Relaxed structures: P6/mmm TaB2(0001) on Pbcn W2C(010)

6 cells of TaB2(0001) on 2 of W2C(010), with [1-100] along [001]; the film is strained by +1.8% and −2.7% in the plane and +0.6% along its normal. The learned potential PET-MAD placed the film on the substrate, for up to three pairs of terminations. DFT then relaxed up to 6 Å on each side of the interface, with the rest of the substrate held and the rest of the film rigid, and the same atoms of each slab alone.

The interface (48 B, 16 C, 24 Ta and 32 W atoms), relaxed in r2SCAN+rVV10:
120
Lattice="0 5.1941 0 -9.4096 0 0 0 0 38.4" pbc="T T F"
C -7.061 1.294 7.025
C -2.356 1.294 7.025
W -5.804 2.858 7.366
W -1.1 2.858 7.366
W -8.311 4.918 7.368
W -3.607 4.918 7.368
W -5.789 0.4 8.589
W -1.085 0.4 8.589
W -8.322 2.187 8.59
W -3.617 2.187 8.59
C -7.056 3.89 8.598
C -2.351 3.89 8.598
C -4.705 1.295 10.179
C 0 1.295 10.179
W -5.922 3.035 10.184
W -1.218 3.035 10.184
W -8.194 4.747 10.181
W -3.489 4.747 10.181
W -5.921 0.425 11.659
W -1.216 0.425 11.659
W -8.195 2.166 11.659
W -3.49 2.166 11.659
C -4.705 3.893 11.655
C 0 3.893 11.655
C -7.044 1.299 13.209
C -2.367 1.296 13.211
W -5.831 3.032 13.225
W -1.145 3.024 13.209
W -8.272 4.769 13.207
W -3.571 4.753 13.221
W -1.129 0.417 14.645
W -8.284 2.193 14.634
W -5.824 0.431 14.679
W -3.586 2.154 14.686
C -7.037 3.895 14.705
C -2.383 3.899 14.713
W -1.203 3.011 16.194
W -8.202 4.825 16.184
C -9.393 1.326 16.261
C -4.72 1.264 16.279
W -5.891 3.042 16.285
W -3.506 4.698 16.323
W -1.267 0.326 17.54
W -8.138 2.361 17.551
W -5.962 0.364 17.683
W -3.454 2.127 17.652
C -0.006 3.939 17.718
C -4.754 3.804 17.994
Ta -3.31 4.075 19.752
Ta -1.71 1.46 19.924
Ta -6.349 4.014 19.927
Ta -0.096 4.011 19.852
Ta -7.907 1.392 19.967
Ta -4.835 1.459 20.02
B -6.381 0.541 21.542
B -3.237 0.583 21.489
B -0.122 0.558 21.491
B -6.389 2.295 21.535
B -3.239 2.342 21.5
B -0.113 2.299 21.497
B -7.965 3.142 21.516
B -4.8 3.184 21.522
B -1.683 3.2 21.463
B -7.962 4.863 21.506
B -4.801 4.904 21.512
B -1.675 4.913 21.484
Ta -7.955 1.427 23.186
Ta -4.807 1.439 23.175
Ta -1.682 1.445 23.168
Ta -6.389 4.026 23.174
Ta -3.231 4.045 23.181
Ta -0.112 4.033 23.193
B -6.381 0.569 24.834
B -3.244 0.569 24.834
B -0.108 0.569 24.834
B -6.381 2.305 24.834
B -3.244 2.305 24.834
B -0.107 2.305 24.834
B -7.949 3.166 24.834
B -4.812 3.166 24.834
B -1.676 3.166 24.834
B -7.949 4.902 24.834
B -4.812 4.902 24.834
B -1.676 4.902 24.834
Ta -7.949 1.437 26.499
Ta -4.812 1.437 26.499
Ta -1.676 1.437 26.499
Ta -6.381 4.034 26.499
Ta -3.244 4.034 26.499
Ta -0.108 4.034 26.499
B -6.381 0.57 28.147
B -3.244 0.57 28.147
B -0.107 0.57 28.147
B -6.381 2.303 28.147
B -3.244 2.303 28.147
B -0.108 2.303 28.147
B -7.949 3.167 28.147
B -4.812 3.167 28.147
B -1.676 3.167 28.147
B -7.949 4.9 28.147
B -4.813 4.9 28.147
B -1.676 4.9 28.147
Ta -7.949 1.436 29.792
Ta -4.812 1.436 29.792
Ta -1.675 1.436 29.792
Ta -6.38 4.033 29.792
Ta -3.244 4.033 29.792
Ta -0.107 4.033 29.792
B -6.378 0.572 31.429
B -3.241 0.572 31.429
B -0.105 0.572 31.429
B -6.379 2.298 31.429
B -3.242 2.298 31.429
B -0.106 2.298 31.429
B -7.946 3.169 31.429
B -4.81 3.169 31.429
B -1.673 3.169 31.429
B -7.947 4.895 31.429
B -4.811 4.895 31.429
B -1.674 4.895 31.429

The strained slab of P6/mmm TaB2(0001) alone (48 B and 24 Ta atoms), relaxed in r2SCAN+rVV10:
72
Lattice="0 5.1941 0 -9.4096 0 0 0 0 25.6" pbc="T T F"
Ta -7.96 1.444 7.097
Ta -4.824 1.444 7.097
Ta -1.687 1.444 7.097
Ta -6.392 4.041 7.097
Ta -3.255 4.041 7.097
Ta -0.119 4.041 7.097
B -6.392 0.577 8.608
B -3.255 0.577 8.608
B -0.119 0.577 8.608
B -6.392 2.311 8.608
B -3.255 2.311 8.608
B -0.119 2.311 8.608
B -7.96 3.174 8.608
B -4.824 3.174 8.608
B -1.687 3.174 8.608
B -7.96 4.908 8.608
B -4.824 4.908 8.608
B -1.687 4.908 8.608
Ta -7.96 1.444 10.272
Ta -4.823 1.444 10.272
Ta -1.687 1.444 10.272
Ta -6.391 4.041 10.272
Ta -3.255 4.041 10.272
Ta -0.118 4.041 10.272
B -6.392 0.576 11.947
B -3.255 0.576 11.947
B -0.119 0.576 11.947
B -6.392 2.312 11.947
B -3.255 2.312 11.947
B -0.119 2.312 11.947
B -7.96 3.173 11.947
B -4.824 3.173 11.947
B -1.687 3.173 11.947
B -7.96 4.909 11.947
B -4.824 4.909 11.947
B -1.687 4.909 11.947
Ta -7.96 1.444 13.611
Ta -4.824 1.444 13.611
Ta -1.687 1.444 13.611
Ta -6.392 4.041 13.611
Ta -3.256 4.041 13.611
Ta -0.119 4.041 13.611
B -6.392 0.577 15.259
B -3.255 0.577 15.259
B -0.119 0.577 15.259
B -6.392 2.31 15.259
B -3.256 2.31 15.259
B -0.119 2.31 15.259
B -7.96 3.174 15.259
B -4.823 3.174 15.259
B -1.687 3.174 15.259
B -7.961 4.907 15.259
B -4.824 4.907 15.259
B -1.687 4.907 15.259
Ta -7.96 1.442 16.905
Ta -4.823 1.442 16.905
Ta -1.687 1.442 16.905
Ta -6.391 4.039 16.905
Ta -3.255 4.039 16.905
Ta -0.118 4.039 16.905
B -6.389 0.579 18.541
B -3.253 0.579 18.541
B -0.116 0.579 18.541
B -6.39 2.305 18.541
B -3.254 2.305 18.541
B -0.117 2.305 18.541
B -7.957 3.176 18.541
B -4.821 3.176 18.541
B -1.684 3.176 18.541
B -7.958 4.902 18.541
B -4.822 4.902 18.541
B -1.685 4.902 18.541

The interface (48 B, 16 C, 24 Ta and 32 W atoms), relaxed in r2SCAN+rVV10:
120
Lattice="0 5.1941 0 -9.4096 0 0 0 0 38.4" pbc="T T F"
C -7.062 3.896 7.17
C -2.357 3.896 7.17
W -6.066 0.396 7.456
W -1.361 0.396 7.456
W -8.04 2.192 7.459
W -3.335 2.192 7.459
C -4.706 1.294 8.797
C -0.001 1.294 8.797
W -5.897 3.009 8.804
W -1.192 3.009 8.804
W -8.216 4.775 8.805
W -3.511 4.775 8.805
W -5.91 0.425 10.326
W -1.205 0.425 10.326
W -8.207 2.167 10.323
W -3.502 2.167 10.323
C -4.705 3.893 10.313
C 0 3.893 10.313
W -5.844 3.02 11.837
W -1.139 3.02 11.837
W -8.271 4.77 11.839
W -3.566 4.77 11.839
C -7.057 1.299 11.863
C -2.352 1.299 11.863
W -5.868 0.422 13.347
W -1.139 0.416 13.347
W -3.557 2.188 13.329
C -7.073 3.902 13.326
C -2.336 3.893 13.335
W -8.252 2.172 13.365
C -4.703 1.315 14.846
C -9.407 1.296 14.886
W -5.902 3.046 14.855
W -1.216 3.015 14.93
W -8.204 4.753 14.907
W -3.495 4.788 14.874
W -1.218 0.401 16.34
W -5.908 0.467 16.342
W -3.492 2.194 16.287
W -8.213 2.184 16.383
C -4.7 3.922 16.401
C -0.054 3.869 16.467
W -6.012 3.102 17.787
W -3.486 4.784 17.839
W -8.152 4.854 17.805
C -2.409 1.282 17.878
W -1.19 2.881 18.044
C -6.936 1.306 18.066
B -2.71 1.563 19.51
B -7.428 0.77 19.659
B -9.021 1.636 19.729
B -5.86 1.64 19.665
B -8.964 3.395 19.695
B -2.744 3.413 19.706
B -7.353 4.172 19.742
B -4.361 4.176 19.736
B -4.338 0.736 19.769
B -1.129 4.283 19.828
B -1.105 0.789 19.911
B -5.847 3.328 19.938
Ta -7.433 2.489 21.441
Ta -1.146 2.518 21.442
Ta -5.853 5.116 21.44
Ta -2.712 5.125 21.435
Ta -4.248 2.484 21.457
Ta -8.996 5.108 21.495
B -7.42 0.77 23.079
B -4.277 0.779 23.079
B -1.149 0.779 23.093
B -8.994 1.638 23.084
B -5.848 1.645 23.067
B -2.706 1.646 23.069
B -8.994 3.365 23.08
B -5.842 3.37 23.07
B -2.714 3.381 23.064
B -7.418 4.23 23.076
B -4.279 4.245 23.067
B -1.146 4.244 23.088
Ta -7.418 2.508 24.73
Ta -4.282 2.508 24.73
Ta -1.145 2.508 24.73
Ta -8.987 5.105 24.73
Ta -5.85 5.105 24.73
Ta -2.714 5.105 24.73
B -7.418 0.778 26.394
B -4.282 0.778 26.394
B -1.145 0.778 26.394
B -8.986 1.64 26.394
B -5.85 1.64 26.394
B -2.713 1.64 26.394
B -8.986 3.375 26.394
B -5.85 3.375 26.394
B -2.713 3.375 26.394
B -7.418 4.237 26.394
B -4.282 4.237 26.394
B -1.145 4.237 26.394
Ta -7.418 2.507 28.061
Ta -4.282 2.507 28.061
Ta -1.145 2.507 28.061
Ta -8.986 5.104 28.061
Ta -5.85 5.104 28.061
Ta -2.713 5.104 28.061
B -7.419 0.779 29.723
B -4.283 0.779 29.723
B -1.146 0.779 29.723
B -8.988 1.639 29.722
B -5.852 1.639 29.722
B -2.715 1.639 29.722
B -8.988 3.376 29.723
B -5.851 3.376 29.723
B -2.714 3.376 29.723
B -7.42 4.236 29.722
B -4.284 4.236 29.722
B -1.147 4.236 29.722
Ta -7.42 2.508 31.281
Ta -4.284 2.508 31.281
Ta -1.147 2.508 31.281
Ta -8.989 5.105 31.281
Ta -5.852 5.105 31.281
Ta -2.716 5.105 31.281

The strained slab of P6/mmm TaB2(0001) alone (48 B and 24 Ta atoms), relaxed in r2SCAN+rVV10:
72
Lattice="0 5.1941 0 -9.4096 0 0 0 0 25.6" pbc="T T F"
B -7.427 0.838 7.063
B -4.29 0.838 7.063
B -1.154 0.838 7.063
B -8.995 1.697 7.062
B -5.858 1.697 7.062
B -2.722 1.698 7.063
B -8.995 3.435 7.063
B -5.859 3.435 7.063
B -2.722 3.436 7.063
B -7.427 4.294 7.062
B -4.291 4.294 7.062
B -1.153 4.294 7.062
Ta -7.427 2.566 8.72
Ta -4.29 2.566 8.72
Ta -1.154 2.566 8.72
Ta -8.995 5.163 8.72
Ta -5.859 5.163 8.72
Ta -2.722 5.163 8.72
B -7.427 0.836 10.338
B -4.29 0.836 10.338
B -1.154 0.836 10.338
B -8.995 1.699 10.338
B -5.859 1.699 10.338
B -2.722 1.699 10.338
B -8.995 3.433 10.338
B -5.859 3.433 10.338
B -2.722 3.433 10.338
B -7.427 4.296 10.338
B -4.29 4.296 10.338
B -1.154 4.296 10.338
Ta -7.427 2.566 11.989
Ta -4.29 2.566 11.989
Ta -1.154 2.566 11.989
Ta -8.995 5.163 11.989
Ta -5.859 5.163 11.989
Ta -2.722 5.163 11.989
B -7.427 0.837 13.653
B -4.29 0.837 13.653
B -1.154 0.837 13.653
B -8.995 1.698 13.653
B -5.859 1.698 13.653
B -2.722 1.698 13.653
B -8.995 3.434 13.653
B -5.859 3.434 13.653
B -2.722 3.434 13.653
B -7.427 4.295 13.653
B -4.29 4.295 13.653
B -1.154 4.295 13.653
Ta -7.427 2.565 15.321
Ta -4.29 2.565 15.321
Ta -1.154 2.565 15.321
Ta -8.995 5.162 15.321
Ta -5.858 5.162 15.321
Ta -2.722 5.162 15.321
B -7.428 0.837 16.982
B -4.291 0.837 16.982
B -1.155 0.837 16.982
B -8.997 1.697 16.982
B -5.86 1.697 16.982
B -2.724 1.697 16.982
B -8.996 3.434 16.982
B -5.859 3.434 16.982
B -2.723 3.434 16.982
B -7.429 4.294 16.982
B -4.292 4.294 16.982
B -1.156 4.294 16.982
Ta -7.429 2.566 18.54
Ta -4.292 2.566 18.54
Ta -1.156 2.566 18.54
Ta -8.997 5.163 18.54
Ta -5.861 5.163 18.54
Ta -2.724 5.163 18.54
